Relaxed structures from a DFT study of the etch step (*Si)GeH(OH)2 + HF(g) + H2O(g) → *SiH + GeHF(OH)2(g) + H2O(g) (HF breaking the last Ge-Si back bond, with H2O as the proton's relay) on Si(111), with one H on each top Si atom

They can include metastable forms, forms that only their symmetry keeps from distorting, and reference structures, such as a clean host or a free molecule. Many lattices were held, and may come from another functional. Learned potentials proposed many of the starting structures, and made any amorphous part.

A slab (1 F, 1 Ge, 23 H, 3 O and 54 Si atoms), relaxed in r2SCAN+rVV10 with the first 27 atoms held:
82
Lattice="11.531 0 0 -5.7655 9.9861 0 0 0 27.5" pbc="T T F"
H 1.922 1.11 6
H 5.765 1.11 6
H 9.609 1.11 6
H 0 4.438 6
H 3.844 4.438 6
H 7.687 4.438 6
H -1.922 7.767 6
H 1.922 7.767 6
H 5.766 7.767 6
Si 1.922 1.11 7.496
Si 5.765 1.11 7.496
Si 9.609 1.11 7.496
Si 0 4.438 7.496
Si 3.844 4.438 7.496
Si 7.687 4.438 7.496
Si -1.922 7.767 7.496
Si 1.922 7.767 7.496
Si 5.766 7.767 7.496
Si 0 0 8.28
Si 3.844 0 8.28
Si 7.687 0 8.28
Si -1.922 3.329 8.28
Si 1.922 3.329 8.28
Si 5.766 3.329 8.28
Si -3.844 6.657 8.28
Si 0 6.657 8.28
Si 3.844 6.657 8.28
Si 3.847 0 10.621
Si 7.69 0 10.63
Si 11.528 -0.001 10.626
Si -1.922 3.328 10.628
Si 1.921 3.331 10.628
Si 5.766 3.329 10.631
Si 0.002 6.659 10.627
Si 3.845 6.657 10.632
Si 7.685 6.652 10.628
Si 0 2.218 11.412
Si 3.842 2.217 11.407
Si 7.688 2.22 11.419
Si -1.919 5.548 11.409
Si 1.922 5.549 11.418
Si 5.764 5.545 11.429
Si -3.84 8.875 11.392
Si 0.001 8.878 11.412
Si 3.844 8.875 11.422
Si -3.834 8.875 13.731
Si -0.004 2.218 13.762
Si 3.841 2.219 13.756
Si 7.692 2.22 13.772
Si -1.916 5.548 13.757
Si 5.777 5.549 13.79
Si 1.914 5.555 13.77
Si 0.006 8.881 13.761
Si 3.842 8.876 13.776
Si 1.918 1.1 14.509
Si 5.765 1.114 14.526
Si 9.611 1.107 14.536
Si 0 4.434 14.531
Si 3.837 4.441 14.522
Si 7.705 4.438 14.536
Si -1.918 7.769 14.512
Si 1.92 7.771 14.542
Si 5.781 7.779 14.511
H 1.905 1.062 16.003
H 5.756 1.116 16.022
H 9.612 1.11 16.03
H -0.002 4.432 16.026
H 7.736 4.446 16.029
H -1.936 7.773 16.009
H 1.894 7.784 16.033
H 5.834 7.807 16
Ge 3.653 4.196 16.898
H 3.061 2.861 17.364
O 5.356 4.242 17.571
H 3.052 6.311 17.686
O 2.695 5.404 17.751
F 3.995 7.806 17.785
H 6.857 6.957 17.999
H 5.894 5.735 18.138
H 4.851 7.417 18.084
H 5.467 3.589 18.272
O 6.069 6.657 18.462

A slab (1 F, 1 Ge, 23 H, 3 O and 54 Si atoms), relaxed in r2SCAN+rVV10 with the first 27 atoms held:
82
Lattice="11.531 0 0 -5.7655 9.9861 0 0 0 27.5" pbc="T T F"
H 1.922 1.11 6
H 5.765 1.11 6
H 9.609 1.11 6
H 0 4.438 6
H 3.844 4.438 6
H 7.687 4.438 6
H -1.922 7.767 6
H 1.922 7.767 6
H 5.766 7.767 6
Si 1.922 1.11 7.496
Si 5.765 1.11 7.496
Si 9.609 1.11 7.496
Si 0 4.438 7.496
Si 3.844 4.438 7.496
Si 7.687 4.438 7.496
Si -1.922 7.767 7.496
Si 1.922 7.767 7.496
Si 5.766 7.767 7.496
Si 0 0 8.28
Si 3.844 0 8.28
Si 7.687 0 8.28
Si -1.922 3.329 8.28
Si 1.922 3.329 8.28
Si 5.766 3.329 8.28
Si -3.844 6.657 8.28
Si 0 6.657 8.28
Si 3.844 6.657 8.28
Si -0.002 0.002 10.627
Si 3.844 0.01 10.632
Si -1.919 3.327 10.626
Si 1.93 3.331 10.63
Si 5.756 3.327 10.629
Si 3.841 6.65 10.628
Si 0.014 6.655 10.627
Si 7.684 6.657 10.628
Si 1.918 9.983 10.625
Si 0.005 2.221 11.411
Si 3.842 2.222 11.444
Si 7.686 2.218 11.399
Si 1.927 5.542 11.436
Si 5.765 5.545 11.418
Si -1.917 5.553 11.392
Si -3.842 8.877 11.406
Si -0.004 8.874 11.411
Si 3.842 8.873 11.403
Si 7.683 2.195 13.747
Si -1.897 5.554 13.738
Si 0.003 2.226 13.763
Si 3.843 2.313 13.802
Si 2.004 5.502 13.788
Si 5.676 5.496 13.772
Si -3.837 8.89 13.76
Si 0.005 8.877 13.762
Si 3.818 8.878 13.753
Si 7.685 4.442 14.417
Si 5.755 7.752 14.444
Si 1.937 1.129 14.516
Si 5.743 1.118 14.51
Si 9.615 1.109 14.518
Si 0.025 4.45 14.511
Si 1.915 7.735 14.518
Si -1.921 7.767 14.515
Si 3.849 4.444 14.829
H 7.752 4.381 15.945
H 1.893 1.099 16.016
H 5.806 1.104 16.008
H 9.599 1.105 16.014
H -0.025 4.447 16.007
H -1.928 7.752 16.013
H 1.928 7.764 16.017
H 5.708 7.788 15.968
H 6.885 5.22 16.713
H 5.886 6.474 16.777
H 2.37 4.551 16.891
H 4.063 2.013 17.283
O 6.317 5.772 17.34
O 2.172 4.161 17.767
H 5.62 5.139 17.771
Ge 3.487 3.091 18.163
F 4.892 4.188 18.525
O 3.111 2.434 19.739
H 2.495 3 20.218

A slab (1 F, 1 Ge, 23 H, 3 O and 54 Si atoms), relaxed in r2SCAN+rVV10 with the first 27 atoms held:
82
Lattice="11.531 0 0 -5.7655 9.9861 0 0 0 27.5" pbc="T T F"
H 1.922 1.11 6
H 5.765 1.11 6
H 9.609 1.11 6
H 0 4.438 6
H 3.844 4.438 6
H 7.687 4.438 6
H -1.922 7.767 6
H 1.922 7.767 6
H 5.766 7.767 6
Si 1.922 1.11 7.496
Si 5.765 1.11 7.496
Si 9.609 1.11 7.496
Si 0 4.438 7.496
Si 3.844 4.438 7.496
Si 7.687 4.438 7.496
Si -1.922 7.767 7.496
Si 1.922 7.767 7.496
Si 5.766 7.767 7.496
Si 0 0 8.28
Si 3.844 0 8.28
Si 7.687 0 8.28
Si -1.922 3.329 8.28
Si 1.922 3.329 8.28
Si 5.766 3.329 8.28
Si -3.844 6.657 8.28
Si 0 6.657 8.28
Si 3.844 6.657 8.28
Si 0 0.003 10.627
Si 3.846 0.011 10.632
Si -1.917 3.328 10.626
Si 1.931 3.332 10.629
Si 5.758 3.328 10.629
Si 0.016 6.656 10.627
Si 3.843 6.65 10.628
Si 7.686 6.658 10.628
Si 1.919 9.984 10.625
Si 0.007 2.222 11.411
Si 3.844 2.223 11.444
Si 7.687 2.219 11.398
Si 1.93 5.543 11.436
Si 5.768 5.546 11.418
Si -1.914 5.553 11.39
Si -3.84 8.878 11.406
Si -0.003 8.874 11.411
Si 3.843 8.874 11.403
Si 7.686 2.195 13.746
Si -1.891 5.555 13.736
Si 0.007 2.226 13.762
Si 3.848 2.315 13.802
Si 2.01 5.502 13.789
Si 5.68 5.497 13.772
Si -3.833 8.892 13.76
Si 0.008 8.878 13.762
Si 3.82 8.879 13.753
Si 7.691 4.442 14.413
Si 5.759 7.754 14.442
Si 1.942 1.131 14.517
Si 5.746 1.118 14.51
Si 9.619 1.111 14.518
Si 0.03 4.451 14.511
Si 1.918 7.736 14.519
Si -1.918 7.767 14.514
Si 3.855 4.446 14.83
H 7.762 4.38 15.941
H 1.899 1.103 16.017
H 5.81 1.103 16.008
H 9.603 1.108 16.014
H -0.019 4.447 16.007
H -1.928 7.748 16.013
H 1.931 7.765 16.017
H 5.711 7.795 15.967
H 6.927 5.246 16.705
H 5.94 6.512 16.776
H 2.398 4.596 16.908
H 4.092 2.056 17.283
O 6.372 5.807 17.336
O 2.22 4.217 17.793
H 5.675 5.18 17.774
Ge 3.535 3.14 18.168
F 4.95 4.225 18.524
O 3.171 2.483 19.747
H 2.555 3.048 20.228

A slab (1 F, 1 Ge, 23 H, 3 O and 54 Si atoms), relaxed in r2SCAN+rVV10 with the first 27 atoms held:
82
Lattice="11.531 0 0 -5.7655 9.9861 0 0 0 27.5" pbc="T T F"
H 1.922 1.11 6
H 5.765 1.11 6
H 9.609 1.11 6
H 0 4.438 6
H 3.844 4.438 6
H 7.687 4.438 6
H -1.922 7.767 6
H 1.922 7.767 6
H 5.766 7.767 6
Si 1.922 1.11 7.496
Si 5.765 1.11 7.496
Si 9.609 1.11 7.496
Si 0 4.438 7.496
Si 3.844 4.438 7.496
Si 7.687 4.438 7.496
Si -1.922 7.767 7.496
Si 1.922 7.767 7.496
Si 5.766 7.767 7.496
Si 0 0 8.28
Si 3.844 0 8.28
Si 7.687 0 8.28
Si -1.922 3.329 8.28
Si 1.922 3.329 8.28
Si 5.766 3.329 8.28
Si -3.844 6.657 8.28
Si 0 6.657 8.28
Si 3.844 6.657 8.28
Si 0 0.005 10.627
Si 3.844 0.003 10.627
Si 7.689 0.001 10.627
Si -1.917 3.328 10.627
Si 1.923 3.33 10.633
Si 5.764 3.327 10.63
Si 0.004 6.655 10.627
Si 3.84 6.657 10.63
Si 7.686 6.656 10.621
Si 0.004 2.221 11.428
Si 3.843 2.219 11.427
Si 7.691 2.221 11.408
Si -1.924 5.549 11.401
Si 1.923 5.546 11.431
Si 5.766 5.549 11.408
Si -3.844 8.874 11.399
Si 0.001 8.876 11.404
Si 3.846 8.878 11.412
Si -1.922 5.551 13.745
Si -3.839 8.871 13.741
Si 0.004 8.873 13.749
Si 0.006 2.226 13.786
Si 3.846 2.217 13.786
Si 7.696 2.222 13.757
Si 1.922 5.55 13.79
Si 5.769 5.55 13.755
Si 3.848 8.88 13.763
Si 1.923 1.091 14.525
Si 5.781 1.102 14.512
Si 9.614 1.111 14.528
Si 3.854 4.443 14.532
Si 7.691 4.442 14.516
Si -0.012 4.45 14.536
Si -1.919 7.767 14.511
Si 1.925 7.777 14.527
Si 5.772 7.769 14.516
H 1.916 1.004 16.016
H 5.816 1.081 16.008
H 9.596 1.104 16.023
H 7.691 4.442 16.012
H -0.082 4.49 16.025
H 3.903 4.465 16.024
H -1.92 7.767 16.007
H 1.909 7.809 16.02
H 5.792 7.779 16.011
H 4.234 2.041 17.376
O 1.68 3.236 17.496
H 1.746 4.213 17.569
O 2.362 5.849 18.036
Ge 3.079 2.497 18.239
H 1.807 6.506 18.466
H 2.945 5.497 18.727
O 2.545 1.155 19.233
F 3.717 3.757 19.295
H 1.632 1.279 19.515

A slab (1 F, 1 Ge, 23 H, 3 O and 54 Si atoms), relaxed in r2SCAN+rVV10 with the first 27 atoms held:
82
Lattice="11.531 0 0 -5.7655 9.9861 0 0 0 27.5" pbc="T T F"
H 1.922 1.11 6
H 5.765 1.11 6
H 9.609 1.11 6
H 0 4.438 6
H 3.844 4.438 6
H 7.687 4.438 6
H -1.922 7.767 6
H 1.922 7.767 6
H 5.766 7.767 6
Si 1.922 1.11 7.496
Si 5.765 1.11 7.496
Si 9.609 1.11 7.496
Si 0 4.438 7.496
Si 3.844 4.438 7.496
Si 7.687 4.438 7.496
Si -1.922 7.767 7.496
Si 1.922 7.767 7.496
Si 5.766 7.767 7.496
Si 0 0 8.28
Si 3.844 0 8.28
Si 7.687 0 8.28
Si -1.922 3.329 8.28
Si 1.922 3.329 8.28
Si 5.766 3.329 8.28
Si -3.844 6.657 8.28
Si 0 6.657 8.28
Si 3.844 6.657 8.28
Si 0 0 10.627
Si 3.846 0.001 10.627
Si 7.69 0.001 10.629
Si 1.923 3.327 10.628
Si 5.767 3.328 10.633
Si 9.608 3.326 10.627
Si 0.002 6.662 10.622
Si 3.846 6.658 10.63
Si 7.682 6.658 10.628
Si 0 2.218 11.412
Si 3.846 2.218 11.418
Si 7.688 2.218 11.422
Si 1.921 5.548 11.405
Si 5.762 5.546 11.431
Si -1.92 5.551 11.39
Si -3.842 8.878 11.409
Si 0.003 8.878 11.413
Si 3.846 8.876 11.42
Si -1.917 5.555 13.729
Si -0.001 2.214 13.762
Si 3.847 2.206 13.772
Si 7.688 2.214 13.775
Si 1.922 5.546 13.753
Si 5.772 5.552 13.794
Si -3.84 8.88 13.757
Si 0.007 8.88 13.762
Si 3.847 8.878 13.774
Si 1.92 1.108 14.532
Si 5.77 1.104 14.547
Si 9.611 1.11 14.537
Si -0.008 4.438 14.505
Si 3.841 4.428 14.526
Si 7.71 4.44 14.509
Si -1.917 7.765 14.511
Si 1.925 7.762 14.526
Si 5.775 7.777 14.536
H 1.919 1.104 16.027
H 5.773 1.081 16.038
H 9.615 1.112 16.031
H -0.041 4.453 15.998
H 7.767 4.466 15.998
H -1.922 7.746 16.007
H 1.916 7.752 16.022
H 5.797 7.797 16.03
Ge 3.506 4.363 16.899
H 2.043 4.459 17.341
O 4.329 5.848 17.586
H 5.077 2.841 17.717
O 4.108 2.948 17.759
F 6.834 2.971 17.834
H 7.449 5.896 17.86
H 6.906 3.924 18.08
H 5.922 5.645 18.081
H 3.837 6.19 18.342
O 6.829 5.376 18.382

A slab (1 F, 1 Ge, 23 H, 3 O and 54 Si atoms), relaxed in r2SCAN+rVV10 with the first 27 atoms held:
82
Lattice="11.531 0 0 -5.7655 9.9861 0 0 0 27.5" pbc="T T F"
H 1.922 1.11 6
H 5.765 1.11 6
H 9.609 1.11 6
H 0 4.438 6
H 3.844 4.438 6
H 7.687 4.438 6
H -1.922 7.767 6
H 1.922 7.767 6
H 5.766 7.767 6
Si 1.922 1.11 7.496
Si 5.765 1.11 7.496
Si 9.609 1.11 7.496
Si 0 4.438 7.496
Si 3.844 4.438 7.496
Si 7.687 4.438 7.496
Si -1.922 7.767 7.496
Si 1.922 7.767 7.496
Si 5.766 7.767 7.496
Si 0 0 8.28
Si 3.844 0 8.28
Si 7.687 0 8.28
Si -1.922 3.329 8.28
Si 1.922 3.329 8.28
Si 5.766 3.329 8.28
Si -3.844 6.657 8.28
Si 0 6.657 8.28
Si 3.844 6.657 8.28
Si 3.845 0 10.63
Si 7.689 0.001 10.628
Si -1.921 3.332 10.623
Si 1.927 3.324 10.63
Si 5.765 3.326 10.631
Si -3.845 6.661 10.627
Si 0 6.658 10.627
Si 3.845 6.658 10.629
Si -5.764 9.985 10.626
Si -0.001 2.22 11.402
Si 3.847 2.214 11.433
Si 7.693 2.221 11.407
Si 1.923 5.545 11.409
Si 5.768 5.546 11.413
Si -1.924 5.55 11.407
Si -3.842 8.878 11.418
Si 0.003 8.876 11.414
Si 3.845 8.877 11.415
Si -0.001 2.213 13.746
Si 3.851 2.2 13.795
Si 7.695 2.221 13.751
Si 1.923 5.549 13.761
Si 5.772 5.549 13.765
Si -1.936 5.562 13.755
Si -3.842 8.879 13.77
Si 0.002 8.877 13.763
Si 3.847 8.878 13.766
Si 1.908 1.11 14.536
Si 5.795 1.103 14.534
Si 9.612 1.113 14.522
Si -0.013 4.438 14.489
Si 3.847 4.432 14.515
Si 7.69 4.433 14.531
Si -1.919 7.774 14.536
Si 1.925 7.768 14.525
Si 5.768 7.768 14.53
H 1.838 1.115 16.024
H 5.877 1.08 16.018
H 9.622 1.122 16.017
H -0.047 4.443 15.991
H 7.694 4.433 16.025
H -1.915 7.759 16.028
H 1.927 7.756 16.021
H 5.769 7.772 16.025
Ge 3.876 4.475 16.912
H 1.507 4.215 16.971
F 3.964 0.704 17.506
H 4.722 2.376 17.468
O 2.241 3.994 17.559
H 4.249 5.803 17.578
O 4.959 3.302 17.66
H 3.193 1 18.052
H 2.069 2.545 18.381
O 2.079 1.632 18.772
H 2.285 1.749 19.705

A slab (1 F, 1 Ge, 23 H, 3 O and 54 Si atoms), relaxed in r2SCAN+rVV10 with the first 27 atoms held:
82
Lattice="11.531 0 0 -5.7655 9.9861 0 0 0 27.5" pbc="T T F"
H 1.922 1.11 6
H 5.765 1.11 6
H 9.609 1.11 6
H 0 4.438 6
H 3.844 4.438 6
H 7.687 4.438 6
H -1.922 7.767 6
H 1.922 7.767 6
H 5.766 7.767 6
Si 1.922 1.11 7.496
Si 5.765 1.11 7.496
Si 9.609 1.11 7.496
Si 0 4.438 7.496
Si 3.844 4.438 7.496
Si 7.687 4.438 7.496
Si -1.922 7.767 7.496
Si 1.922 7.767 7.496
Si 5.766 7.767 7.496
Si 0 0 8.28
Si 3.844 0 8.28
Si 7.687 0 8.28
Si -1.922 3.329 8.28
Si 1.922 3.329 8.28
Si 5.766 3.329 8.28
Si -3.844 6.657 8.28
Si 0 6.657 8.28
Si 3.844 6.657 8.28
Si -1.923 3.328 10.622
Si 1.924 3.327 10.629
Si 5.765 3.329 10.63
Si -3.843 6.66 10.626
Si 0 6.661 10.629
Si 3.845 6.66 10.63
Si -1.92 9.983 10.627
Si 1.922 9.983 10.629
Si 5.766 9.982 10.628
Si -0.002 2.219 11.401
Si 3.845 2.213 11.416
Si 7.69 2.218 11.406
Si -1.921 5.545 11.404
Si 1.923 5.548 11.414
Si 5.768 5.55 11.413
Si -3.84 8.877 11.416
Si 0 8.878 11.424
Si 3.845 8.877 11.422
Si 0 2.211 13.746
Si 3.848 2.192 13.769
Si 7.688 2.215 13.751
Si -1.928 5.558 13.75
Si 1.918 5.559 13.769
Si 5.78 5.561 13.767
Si -3.837 8.872 13.766
Si -0.002 8.875 13.777
Si 3.847 8.873 13.777
Si 1.912 1.104 14.526
Si 5.782 1.107 14.542
Si 9.61 1.112 14.521
Si -0.009 4.432 14.496
Si 3.852 4.427 14.475
Si 7.695 4.43 14.518
Si -1.92 7.763 14.543
Si 1.921 7.775 14.545
Si 5.774 7.776 14.543
H 1.851 1.123 16.013
H 5.823 1.139 16.03
H 9.616 1.13 16.016
H -0.035 4.435 15.999
H 7.696 4.43 16.014
H -1.924 7.71 16.031
H 1.905 7.771 16.037
H 5.801 7.786 16.034
Ge 3.849 4.419 16.851
H 1.524 4.061 17.08
O 3.91 6.142 17.322
F -1.859 9.965 17.301
O 2.311 3.749 17.547
H 4.877 3.617 17.662
H 3.263 0.468 17.835
H 2.225 2.219 18.26
H 4.024 6.261 18.271
O 2.243 1.304 18.635
H 2.466 1.401 19.565

A slab (1 F, 1 Ge, 23 H, 3 O and 54 Si atoms), relaxed in r2SCAN+rVV10 with the first 27 atoms held:
82
Lattice="11.531 0 0 -5.7655 9.9861 0 0 0 27.5" pbc="T T F"
H 1.922 1.11 6
H 5.765 1.11 6
H 9.609 1.11 6
H 0 4.438 6
H 3.844 4.438 6
H 7.687 4.438 6
H -1.922 7.767 6
H 1.922 7.767 6
H 5.766 7.767 6
Si 1.922 1.11 7.496
Si 5.765 1.11 7.496
Si 9.609 1.11 7.496
Si 0 4.438 7.496
Si 3.844 4.438 7.496
Si 7.687 4.438 7.496
Si -1.922 7.767 7.496
Si 1.922 7.767 7.496
Si 5.766 7.767 7.496
Si 0 0 8.28
Si 3.844 0 8.28
Si 7.687 0 8.28
Si -1.922 3.329 8.28
Si 1.922 3.329 8.28
Si 5.766 3.329 8.28
Si -3.844 6.657 8.28
Si 0 6.657 8.28
Si 3.844 6.657 8.28
Si -1.922 3.328 10.627
Si 1.922 3.331 10.629
Si 5.766 3.332 10.628
Si 0.003 6.656 10.629
Si 3.843 6.656 10.63
Si 7.686 6.657 10.627
Si -1.921 9.985 10.625
Si 1.923 9.985 10.626
Si 5.764 9.985 10.626
Si 0.001 2.218 11.409
Si 3.845 2.216 11.406
Si 7.687 2.217 11.409
Si -1.922 5.548 11.41
Si 1.923 5.547 11.427
Si 5.766 5.55 11.42
Si -3.843 8.877 11.408
Si 0.002 8.875 11.41
Si 3.844 8.875 11.414
Si -0.002 2.214 13.759
Si 3.846 2.213 13.754
Si 7.689 2.216 13.756
Si -1.927 5.54 13.761
Si 1.923 5.549 13.784
Si 5.764 5.554 13.774
Si -3.853 8.878 13.756
Si 0.01 8.875 13.76
Si 3.846 8.874 13.765
Si 1.924 1.11 14.521
Si 5.769 1.107 14.521
Si 9.608 1.107 14.523
Si -0.003 4.431 14.52
Si 3.847 4.427 14.52
Si 7.681 4.431 14.522
Si -1.923 7.769 14.499
Si 1.927 7.769 14.541
Si 5.766 7.773 14.541
H 1.926 1.114 16.017
H 5.772 1.107 16.016
H 9.608 1.115 16.018
H -0.009 4.41 16.017
H 7.69 4.414 16.015
H -1.925 7.789 16.003
H 1.918 7.788 16.034
H 5.779 7.801 16.031
Ge 3.922 4.433 16.914
H -1.956 6.342 17.272
O 2.357 5.133 17.439
O 5.132 5.595 17.493
H 4.143 3.072 17.602
H -1.171 5.074 17.634
H 5.91 5.181 17.907
O -1.881 5.651 17.945
H 2.497 5.64 18.248
H 8.303 4.968 18.335
F 7.468 4.552 18.587

A free molecule (1 F, 1 Ge, 3 H and 2 O atoms), relaxed in r2SCAN+rVV10:
7
pbc="F F F"
Ge 0.257 -0.071 0.367
H 0.556 -0.229 1.841
O -1.078 0.991 -0.062
H -0.778 1.886 -0.248
O -0.082 -1.642 -0.323
H -0.527 -1.564 -1.173
F 1.652 0.629 -0.4
